Relaxed surfaces of Hf2N2ScC2Zr (Pmma)

Miller indices refer to the conventional cell with roughly a = 4.6 Å, b = 4.6 Å, c = 9.2 Å. A slab's termination, or an adsorbate's site, needn't be the most stable one. Unless it was free, the lattice is the bulk crystal's, which may come from another functional.

A (001) slab (4 C, 4 Hf, 4 N, 2 Sc and 2 Zr atoms), relaxed in RPBE:
16
Lattice="4.6263 0 0 0 4.6302 0 0 0 22.0196" pbc="T T F"
N 2.313 1.158 7.516
N 0 3.473 7.531
Sc 0 1.158 7.6
Zr 2.313 3.473 7.618
C 0 1.158 9.829
C 2.313 3.473 9.8
Hf 2.313 1.158 9.855
Hf 0 3.473 9.856
Hf 0 1.158 12.164
C 2.313 1.158 12.22
C 0 3.473 12.19
Hf 2.313 3.473 12.164
Zr 2.313 1.158 14.401
Sc 0 3.473 14.42
N 0 1.158 14.488
N 2.313 3.473 14.504

A (001) slab with H added as an adsorbate (8 C, 1 H, 8 Hf, 8 N, 4 Sc and 4 Zr atoms), relaxed in RPBE with the first 16 atoms held:
33
Lattice="4.6263 4.6302 0 -4.6263 4.6302 0 0 0 22.0196" pbc="T T F"
Sc 0 1.158 6.35
N 0 3.473 6.281
N -2.313 5.788 6.266
Sc 0 5.788 6.35
N 2.313 5.788 6.266
N 0 8.103 6.281
Zr -2.313 3.473 6.368
Zr 2.313 3.473 6.368
C -2.313 3.473 8.55
C 2.313 3.473 8.55
C 0 1.158 8.579
Hf 0 3.473 8.606
Hf -2.313 5.788 8.605
C 0 5.788 8.579
Hf 2.313 5.788 8.605
Hf 0 8.103 8.606
Hf 0 1.158 10.905
Hf -2.313 3.473 10.885
C 0.01 3.473 10.949
Hf 2.313 3.473 10.857
Hf 0 5.788 10.905
C -0.01 8.103 10.949
C -2.313 5.794 10.97
C 2.313 5.781 10.97
Zr -2.313 5.704 13.145
Zr 2.313 5.872 13.145
Sc -0.035 3.473 13.152
Sc 0.035 8.103 13.152
N 0 1.158 13.263
N -2.313 3.473 13.267
N 0 5.788 13.263
N 2.313 3.473 13.457
H 2.313 3.473 14.497

A (001) slab with H added as an adsorbate (8 C, 1 H, 8 Hf, 8 N, 4 Sc and 4 Zr atoms), relaxed in RPBE with the first 16 atoms held:
33
Lattice="4.6263 4.6302 0 -4.6263 4.6302 0 0 0 22.0196" pbc="T T F"
Sc 0 1.158 6.35
N 0 3.473 6.281
N -2.313 5.788 6.266
Sc 0 5.788 6.35
N 2.313 5.788 6.266
N 0 8.103 6.281
Zr -2.313 3.473 6.368
Zr 2.313 3.473 6.368
C -2.313 3.473 8.55
C 2.313 3.473 8.55
C 0 1.158 8.579
Hf 0 3.473 8.606
Hf -2.313 5.788 8.605
C 0 5.788 8.579
Hf 2.313 5.788 8.605
Hf 0 8.103 8.606
Hf 0.018 1.158 10.934
Hf -2.313 3.489 10.935
C 0 3.473 10.943
Hf 2.313 3.456 10.935
Hf -0.019 5.788 10.934
C 0 8.103 10.943
C -2.313 5.788 10.957
C 2.313 5.788 10.964
Zr 2.313 5.788 13.144
N -0.02 1.158 13.218
N -2.314 3.451 13.231
Sc 0 3.473 13.209
N 2.313 3.493 13.232
N 0.021 5.788 13.217
Sc 0 8.102 13.209
Zr -2.314 5.788 13.349
H -2.308 5.785 15.301
